Relaxed surfaces of NbTaHf22O24N16 (Pm)

Miller indices refer to the conventional cell with roughly a = 10.5 Å, b = 8.0 Å, c = 10.4 Å, beta = 90.1°. A slab's termination, or an adsorbate's site, needn't be the most stable one. Unless it was free, the lattice is the bulk crystal's, which may come from another functional.

A (021) slab (66 Hf, 48 N, 3 Nb, 72 O and 3 Ta atoms), relaxed in r2SCAN with the first 64 atoms held:
192
Lattice="10.5783 0 0 0.3463 22.3825 0 0 0 24.9804" pbc="T T F"
N 3.539 11.459 11.244
N 7.013 0.217 11.343
N 7.203 5.835 11.346
N 3.365 0.329 11.404
N 3.554 5.819 11.353
N 7.186 11.416 11.364
N 3.675 16.985 11.362
N 7.335 16.998 11.357
O 10.592 5.334 11.539
O 10.683 10.864 11.572
O 0.314 16.448 11.568
O 10.856 22.05 11.557
Hf 5.395 4.796 11.745
Hf 5.378 10.349 11.724
Hf 5.511 15.949 11.76
Hf 5.551 21.565 11.79
Hf 8.623 4.267 11.948
Hf 2.138 9.857 11.923
Hf 8.626 9.871 11.948
Hf 8.761 15.457 11.949
Hf 8.8 21.06 11.943
Ta 2.285 4.116 12.006
Hf 2.266 15.452 11.95
Hf 2.311 21.066 11.97
O 4.096 3.302 12.318
O 6.763 3.343 12.303
O 3.959 8.903 12.31
O 6.791 8.914 12.33
O 4.08 14.476 12.325
O 6.906 14.514 12.31
O 4.132 20.099 12.322
O 6.964 20.093 12.299
O 1.165 2.506 12.624
O 1.558 13.65 12.642
O 1.679 19.208 12.649
O 9.431 19.22 12.635
O 9.086 2.414 12.659
O 1.506 8.022 12.662
O 9.258 8.04 12.665
O 9.306 13.617 12.655
Hf 7.242 1.483 13.017
Nb 3.009 1.61 12.968
Hf 3.323 7.057 13.002
Hf 7.424 7.082 13.025
Hf 3.369 12.666 13.02
Hf 7.452 12.67 13.018
Hf 3.496 18.264 13.042
Hf 7.597 18.267 13.009
Hf 10.496 0.976 13.211
Hf 10.663 6.56 13.181
Hf 10.706 12.182 13.206
Hf 10.836 17.775 13.241
O 5.283 0.4 13.432
O 5.359 6.095 13.404
O 5.325 11.677 13.399
O 5.532 17.28 13.387
N 1.918 5.397 13.561
N 8.853 5.532 13.624
N 1.954 11.137 13.606
N 8.88 11.134 13.608
N 9.026 16.714 13.6
N 2.054 22.27 13.629
N 9.022 22.311 13.613
N 2.091 16.655 13.737
N 7.163 4.265 7.624
N 7.193 9.885 7.617
N 7.362 15.432 7.61
N 3.741 21.028 7.64
N 3.485 4.272 7.683
N 3.527 9.967 7.699
N 3.658 15.381 7.69
N 7.386 21.036 7.651
O 10.656 9.214 7.889
O 10.87 20.399 7.911
O 0.081 3.646 7.954
O 0.267 14.724 7.973
Hf 5.331 3.369 8.114
Hf 5.35 9.009 8.103
Hf 5.542 14.525 8.058
Hf 5.564 20.128 8.137
Hf 8.616 8.522 8.249
O 4.149 12.894 8.201
Hf 2.066 2.93 8.342
Hf 8.604 2.932 8.274
Hf 2.126 8.565 8.264
Hf 8.796 14.084 8.291
Hf 2.308 19.687 8.288
Hf 8.833 19.694 8.28
Ta 2.368 13.936 8.42
O 3.95 7.45 8.511
O 3.898 1.815 8.564
O 6.714 1.864 8.585
O 6.766 7.457 8.558
O 1.433 12.08 8.573
O 4.154 18.579 8.564
O 6.976 18.616 8.592
O 6.889 13.08 8.684
O 9.126 0.938 8.794
O 1.389 0.955 8.802
O 9.228 6.548 8.789
O 9.264 12.118 8.821
O 1.68 17.693 8.804
O 9.422 17.699 8.786
O 1.495 6.563 8.857
Hf 3.207 0.026 9.204
Hf 7.266 0.034 9.214
Hf 7.382 5.64 9.2
Hf 3.32 5.661 9.239
Hf 7.399 11.215 9.224
Hf 3.505 16.771 9.196
Hf 7.564 16.792 9.209
Nb 3.233 11.38 9.256
Hf 10.653 10.686 9.376
Hf 0.261 16.255 9.366
Hf 10.876 21.901 9.401
Hf 10.639 5.155 9.453
O 5.365 4.636 9.663
O 5.43 10.186 9.695
O 5.536 15.772 9.667
O 5.531 21.397 9.693
N 8.814 4.054 9.875
N 1.897 9.65 9.883
N 8.838 9.635 9.873
N 2.087 15.127 9.892
N 9.006 15.237 9.885
N 2.121 20.833 9.887
N 9.05 20.836 9.875
N 1.904 4.005 10.017
N 3.376 1.731 14.966
N 7.05 1.697 15.089
N 3.511 7.291 15.077
N 7.166 7.294 15.092
N 7.213 12.884 15.074
N 3.556 12.976 15.088
N 3.724 18.466 15.086
N 7.379 18.509 15.085
O 10.505 1.132 15.297
O 0.106 6.728 15.274
O 10.67 12.358 15.291
O 10.784 17.941 15.273
Hf 5.224 0.592 15.511
Hf 5.339 6.229 15.566
Hf 5.381 11.865 15.615
Hf 5.572 17.461 15.577
Hf 1.965 0.086 15.728
Ta 2.402 16.754 15.74
Hf 8.807 16.919 15.74
Hf 8.49 0.118 15.754
Hf 2.083 5.715 15.765
Hf 8.602 5.712 15.754
Hf 8.653 11.335 15.754
Hf 2.127 11.359 15.782
O 6.934 16.018 16.132
O 4.139 21.557 16.102
O 3.901 4.788 16.163
O 6.74 4.809 16.169
O 3.953 10.432 16.182
O 6.797 10.422 16.185
O 6.99 21.589 16.175
O 9.313 15.063 16.279
O 1.391 3.931 16.411
O 9.151 3.886 16.39
O 1.48 9.542 16.402
O 9.24 9.508 16.372
O 4.174 16.107 16.392
O 9.451 20.677 16.39
Nb 3.271 14.187 16.536
O 1.688 20.682 16.481
Hf 3.221 2.813 16.636
Hf 7.261 2.815 16.693
Hf 3.325 8.439 16.68
Hf 7.384 8.433 16.688
Hf 7.415 14.041 16.667
O 1.457 15.277 16.715
Hf 3.51 19.569 16.699
Hf 7.598 19.622 16.71
Hf 10.652 7.997 16.831
Hf 10.537 2.381 16.859
Hf 10.662 13.611 16.892
Hf 10.853 19.129 16.86
O 5.21 2.101 17.016
O 5.42 13.38 16.999
O 5.343 7.724 17.053
O 5.557 18.933 17.066
N 1.8 1.473 17.293
N 8.703 1.481 17.339
N 1.895 7.095 17.328
N 8.829 7.089 17.317
N 1.936 12.746 17.273
N 8.852 12.698 17.347
N 2.1 18.155 17.252
N 9.016 18.254 17.347

A (010) slab (44 Hf, 32 N, 2 Nb, 48 O and 2 Ta atoms), relaxed in r2SCAN with the first 64 atoms held:
128
Lattice="10.4497 0 0 -0.1753 10.5768 0 0 0 29.1281" pbc="T T F"
O 7.895 0.098 11.51
O 0.421 1.392 11.51
N 3.105 1.833 11.51
Hf 8.929 2.068 11.51
Hf 1.445 3.22 11.51
N 7.264 3.45 11.51
O 9.945 3.899 11.51
O 2.471 5.194 11.51
Hf 8.343 5.303 11.51
O 9.857 6.724 11.51
N 7.189 7.109 11.51
Hf 1.373 7.302 11.51
Hf 8.816 8.562 11.51
N 2.995 8.757 11.51
O 0.328 9.139 11.51
Hf 1.842 10.564 11.51
Hf 7.257 0.032 13.547
O 5.683 1.427 13.508
Hf 3.695 2.026 13.54
Hf 6.675 3.261 13.536
O 4.693 3.864 13.521
Hf 3.111 5.257 13.55
O 7.683 5.314 13.506
O 4.644 6.696 13.498
N 1.955 7.047 13.503
Hf 6.592 7.361 13.506
Hf 3.583 8.514 13.512
N 8.23 8.818 13.502
O 5.538 9.178 13.498
O 2.487 10.553 13.507
N 8.449 1.885 13.609
N 1.933 3.398 13.601
O 0.374 1.171 15.52
N 3.17 1.76 15.52
Ta 9.081 2.263 15.52
Nb 1.303 3.031 15.52
N 7.236 3.501 15.52
O 9.922 4.088 15.52
O 2.561 5.326 15.52
Hf 8.301 5.36 15.52
O 9.835 6.754 15.52
N 7.158 7.15 15.52
Hf 1.369 7.266 15.52
Hf 8.814 8.597 15.52
N 3.01 8.727 15.52
O 0.341 9.093 15.52
Hf 1.858 10.528 15.52
O 7.639 10.546 15.52
N 8.449 1.885 17.43
N 1.933 3.398 17.438
Hf 7.257 0.032 17.492
O 5.683 1.427 17.531
Hf 3.695 2.026 17.499
Hf 6.675 3.261 17.503
O 4.693 3.864 17.518
Hf 3.111 5.257 17.489
O 7.683 5.314 17.533
O 4.644 6.696 17.541
N 1.955 7.047 17.536
Hf 6.592 7.361 17.533
Hf 3.583 8.514 17.527
N 8.23 8.818 17.537
O 5.538 9.178 17.541
O 2.487 10.553 17.532
O 0.314 1.358 6.98
O 10.012 3.878 6.98
O 0.252 9.124 7.42
N 2.83 1.829 7.539
N 7.519 3.432 7.539
O 9.922 6.718 7.459
N 7.298 7.076 7.478
N 2.882 8.785 7.483
O 8.176 0.036 7.557
O 2.212 5.293 7.555
Hf 8.404 5.338 7.565
Hf 1.448 7.261 7.594
Hf 8.736 8.595 7.59
Hf 1.762 10.513 7.569
Ta 9.056 2.132 7.674
Nb 1.31 3.137 7.667
Hf 7.273 0.024 9.418
O 5.672 1.413 9.402
Hf 3.669 2.042 9.432
Hf 6.687 3.245 9.433
O 4.697 3.872 9.395
Hf 3.093 5.269 9.408
Hf 6.59 7.297 9.445
Hf 3.593 8.572 9.445
O 5.571 9.156 9.45
N 8.41 1.84 9.499
N 1.978 3.45 9.495
O 7.761 5.309 9.502
O 4.62 6.715 9.451
N 1.934 7.101 9.511
N 8.254 8.768 9.505
O 2.416 10.55 9.504
O 7.84 0.064 19.5
N 3.155 1.842 19.53
N 7.214 3.443 19.527
O 2.527 5.226 19.501
N 7.143 7.126 19.542
N 3.043 8.741 19.541
O 0.452 1.393 19.592
Hf 8.937 2.043 19.594
Hf 1.434 3.247 19.596
O 9.916 3.897 19.589
Hf 8.319 5.304 19.592
O 9.831 6.726 19.575
Hf 1.366 7.278 19.587
Hf 8.824 8.587 19.587
O 0.357 9.139 19.577
Hf 1.87 10.563 19.593
Hf 7.206 0.023 21.421
Hf 3.162 5.267 21.422
N 8.244 1.831 21.54
Hf 3.631 2.024 21.455
Hf 6.738 3.263 21.453
N 2.126 3.458 21.542
O 7.505 5.3 21.524
N 2.074 7.048 21.525
Hf 6.668 7.326 21.46
Hf 3.521 8.541 21.459
N 8.117 8.817 21.525
O 2.687 10.564 21.527
O 5.616 1.431 21.667
O 4.754 3.858 21.66
O 4.699 6.718 21.678
O 5.492 9.149 21.668

A (10-1) slab (44 Hf, 32 N, 2 Nb, 48 O and 2 Ta atoms), relaxed in r2SCAN with the first 56 atoms held:
128
Lattice="8.0195 0 0 0 14.7456 0 0 0 29.9953" pbc="T T F"
O 0 3.048 11.722
O 4.01 3.055 11.759
Hf 1.983 7.756 11.89
Hf 6.036 7.756 11.89
N 0 7.193 12.125
N 4.01 7.21 12.18
O 2.012 9.762 12.456
O 6.008 9.762 12.456
Hf 0 1.299 12.789
Hf 4.01 1.27 12.766
N 4.01 13.842 12.915
N 0 13.853 12.948
N 2.017 1.048 13.362
N 6.003 1.048 13.362
Hf 2.008 13.607 13.507
Hf 6.012 13.607 13.507
O 0 4.9 13.643
O 4.01 5.02 13.791
N 1.911 7.507 14.12
N 6.109 7.507 14.12
Ta 0 6.795 14.311
Hf 4.01 7.041 14.337
O 2.021 11.768 14.447
O 5.998 11.768 14.447
Hf 1.973 9.666 14.557
Hf 6.047 9.666 14.557
O 0 1.859 14.995
O 4.01 2.017 15.023
O 4.01 9.174 14.968
O 0 9.323 15
Hf 1.97 1.526 15.438
Hf 6.05 1.526 15.438
O 2.022 14.172 15.535
O 5.998 14.172 15.535
Hf 4.01 4.148 15.662
Nb 0 4.382 15.692
N 1.919 3.681 15.888
N 6.101 3.681 15.888
O 4.01 6.173 16.202
O 0 6.364 16.322
Hf 2.013 12.337 16.469
Hf 6.006 12.337 16.469
N 2.017 10.151 16.629
N 6.002 10.151 16.629
N 0 12.094 17.022
N 4.01 12.102 17.072
Hf 0 9.902 17.201
Hf 4.01 9.926 17.227
O 1.998 1.422 17.543
O 6.021 1.422 17.543
N 4.01 3.986 17.82
N 0 3.993 17.917
Hf 1.98 3.437 18.108
Hf 6.04 3.437 18.108
O 4.01 8.145 18.232
O 0 8.169 18.274
O 0 9.043 7.674
O 4.01 9.079 7.664
O 2.022 6.635 7.918
O 5.997 6.635 7.918
Hf 1.999 8.615 8.079
Hf 6.02 8.615 8.079
N 1.967 10.827 8.416
N 6.053 10.827 8.416
Hf 4.01 11.347 8.351
Nb 0 11.369 8.51
O 0 13.213 8.717
O 4.01 13.278 8.703
N 2.011 2.892 9.006
N 6.009 2.892 9.006
Hf 2.014 5.004 9.07
Hf 6.005 5.004 9.07
N 0 4.745 9.575
N 4.01 4.751 9.627
Hf 0 2.584 9.682
Hf 4.01 2.589 9.699
O 1.995 8.65 10.066
O 6.024 8.65 10.066
N 4.01 11.241 10.418
N 0 11.238 10.517
Hf 2.017 10.728 10.634
Hf 6.002 10.728 10.634
O 0 0.725 10.685
O 4.01 0.748 10.698
Hf 4.01 13.425 10.712
Hf 0 13.437 10.811
O 2.014 5.587 11.205
O 6.006 5.587 11.205
O 2.005 12.95 11.246
O 6.015 12.95 11.246
Hf 0 5.134 11.624
Hf 4.01 5.13 11.689
Hf 0 6.06 18.321
Hf 4.01 6.06 18.292
O 2 13.008 18.75
O 6.019 13.008 18.75
O 2.013 5.619 18.772
O 6.007 5.619 18.772
Hf 0 12.496 19.18
Hf 2.034 0.461 19.335
Hf 5.985 0.461 19.335
O 4.01 10.45 19.297
O 0 10.487 19.316
Hf 4.01 12.502 19.267
N 0 14.73 19.527
N 4.01 14.698 19.595
O 2.041 2.521 19.933
O 5.978 2.521 19.933
Hf 0 8.602 20.305
Hf 4.01 8.593 20.29
N 0 6.45 20.392
N 4.01 6.437 20.362
Hf 2.007 6.185 20.903
Hf 6.012 6.185 20.903
N 2.01 8.293 20.981
N 6.009 8.293 20.981
O 4.01 12.64 21.283
O 0 12.746 21.283
Ta 0 14.597 21.48
N 1.961 0.337 21.584
N 6.059 0.337 21.584
Hf 4.01 14.558 21.651
Hf 2.012 2.569 21.91
Hf 6.008 2.569 21.91
O 2.007 4.541 22.058
O 6.013 4.541 22.058
O 0 2.094 22.294
O 4.01 2.093 22.344
